Relaxed structures: Fm-3m Ir(100) on Cmcm HfGe2(010)

2 cells of Ir(100) on 1 of HfGe2(010), with [010] along [001]; the film is strained by −1.4% and −2.6% in the plane and +1.6% along its normal. The learned potential PET-MAD placed the film on the substrate, for up to three pairs of terminations. DFT then relaxed up to 6 Å on each side of the interface, with the rest of the substrate held and the rest of the film rigid, and the same atoms of each slab alone.

The interface (Ge8Hf4Ir14), relaxed in r2SCAN+rVV10:
26
Lattice="3.7328 0 0 0 3.7797 0 0 0 40.32" pbc="T T F"
Ge 2.803 0.011 7.045
Ge 0.933 1.896 7.025
Hf 2.8 1.889 9.333
Ge 0.933 3.778 9.694
Ge 2.8 0 11.588
Hf 0.933 1.89 12.284
Ge 0.933 0 14.433
Ge 2.8 1.89 14.442
Hf 2.8 0 16.587
Ge 0.933 1.89 17.398
Hf 0.933 0 19.537
Ge 2.799 1.89 19.699
Ir 0.932 1.89 21.629
Ir 2.799 0 21.749
Ir 2.799 1.89 23.59
Ir 0.932 0 23.706
Ir 2.799 0 25.596
Ir 0.932 1.89 25.578
Ir 0.932 0 27.537
Ir 2.799 1.89 27.537
Ir 0.932 1.889 29.494
Ir 2.799 3.779 29.494
Ir 2.801 1.888 31.444
Ir 0.934 3.778 31.444
Ir 0.937 1.888 33.311
Ir 2.803 3.778 33.311

The strained slab of Fm-3m Ir(100) alone (Ir14), relaxed in r2SCAN+rVV10:
14
Lattice="3.7328 0 0 0 3.7797 0 0 0 25.6" pbc="T T F"
Ir 2.802 0.001 7.034
Ir 0.935 1.891 7.034
Ir 0.935 0.001 8.886
Ir 2.801 1.891 8.886
Ir 2.801 0.001 10.877
Ir 0.935 1.891 10.877
Ir 0.935 0.001 12.8
Ir 2.801 1.891 12.8
Ir 2.801 0 14.757
Ir 0.935 1.89 14.757
Ir 2.803 1.889 16.706
Ir 0.937 3.779 16.706
Ir 0.939 1.889 18.573
Ir 2.806 3.779 18.573

The interface (Ge8Hf4Ir14), relaxed in r2SCAN+rVV10:
26
Lattice="3.7328 0 0 0 3.7797 0 0 0 40.32" pbc="T T F"
Ge 0.933 1.887 7.154
Hf 2.797 3.778 7.314
Ge 2.798 1.887 9.284
Hf 0.933 3.775 10.008
Ge 2.8 0 12.145
Ge 0.933 1.89 12.137
Hf 2.8 1.89 14.295
Ge 0.933 0 14.991
Ge 2.799 0.003 16.744
Hf 0.933 1.892 17.452
Ge 0.932 0.005 19.616
Ge 2.798 1.896 19.636
Ir 2.798 0.008 21.266
Ir 0.931 1.898 21.83
Ir 0.931 0.009 23.625
Ir 2.797 1.899 23.648
Ir 2.797 0.009 25.562
Ir 0.931 1.899 25.589
Ir 0.931 0.009 27.509
Ir 2.797 1.899 27.509
Ir 2.797 0.008 29.466
Ir 0.931 1.898 29.466
Ir 0.933 0.007 31.415
Ir 2.799 1.897 31.415
Ir 2.802 0.007 33.282
Ir 0.935 1.897 33.282
